Relaxed point defects in SrIr2BeB (P4/mmm)

Each is one defect in a periodic cell, named by the atoms that it adds and removes. Nearby atoms may have rearranged, and its site needn't be the most stable one. Unless it was free, the lattice is the bulk crystal's, which may come from another functional.

One Sr vacancy (B16Be16Ir32Sr15), relaxed in r2SCAN:
79
Lattice="-8.1413 -8.1413 0 0 8.1413 10.3617 -16.2826 16.2826 20.7234" pbc="T T T"
Ir -8.137 -6.106 2.473
Ir -6.106 -4.075 2.473
Ir -4.069 -2.037 2.56
Ir -2.034 -0.001 2.56
Be -8.115 -4.097 3.363
Be -4.071 0 3.434
Sr -10.177 -2.035 5.181
Sr -6.106 2.035 5.181
Be -8.141 0 6.928
Be -4.071 4.07 6.928
Ir -10.178 -0.001 7.801
Ir -8.144 2.035 7.804
Ir -6.106 4.073 7.804
Ir -4.069 6.107 7.801
B -10.178 2.035 8.306
B -6.106 2.035 8.29
B -6.106 6.107 8.306
B -2.035 6.106 8.29
Sr -8.141 0 10.345
Sr -8.141 4.071 10.345
Sr -4.071 4.071 10.345
Sr -12.212 4.071 10.379
Sr -8.141 8.141 10.379
Sr -4.071 8.141 10.379
B -14.247 2.035 12.433
B -10.175 2.035 12.418
B -10.177 6.106 12.433
B -6.106 6.105 12.418
Ir -16.285 2.035 12.92
Ir -12.209 2.035 12.92
Ir -14.247 4.073 12.92
Ir -10.175 4.072 12.922
Ir -12.211 6.107 12.922
Ir -8.143 6.105 12.922
Ir -10.178 8.14 12.922
Ir -6.106 8.138 12.92
Be -12.238 8.168 13.725
Be -16.282 4.07 13.796
Be -12.212 4.07 13.796
Be -8.141 8.142 13.796
Sr -18.318 6.106 15.543
Sr -14.247 6.225 15.543
Sr -10.296 10.177 15.543
Be -8.141 12.212 17.289
Be -16.256 8.168 17.36
Be -12.238 8.168 17.36
Be -12.238 12.186 17.36
Ir -18.316 8.14 18.163
Ir -10.178 12.213 18.163
Ir -12.211 14.246 18.163
Ir -8.143 14.249 18.163
Ir -14.247 8.145 18.25
Ir -16.278 10.177 18.25
Ir -12.216 10.177 18.25
Ir -14.247 12.208 18.25
B -18.316 10.177 18.667
B -14.247 10.177 18.724
B -14.247 14.246 18.667
B -10.177 14.247 18.652
Sr -20.353 8.141 20.706
Sr -16.282 12.212 20.74
B -22.389 10.177 22.722
B -18.319 10.177 22.779
B -18.318 14.247 22.795
B -14.247 14.249 22.779
Ir -20.357 10.177 23.196
Ir -14.247 16.287 23.196
Ir -18.319 12.213 23.284
Ir -16.284 14.249 23.284
Be -20.38 12.186 24.087
Be -16.256 16.309 24.087
Sr -22.389 14.128 25.904
Sr -18.199 18.318 25.904
Be -20.354 16.283 27.651
Be -16.256 20.327 27.722
Ir -22.389 16.28 28.527
Ir -20.35 18.318 28.527
Ir -18.316 20.354 28.525
Ir -16.284 22.387 28.525
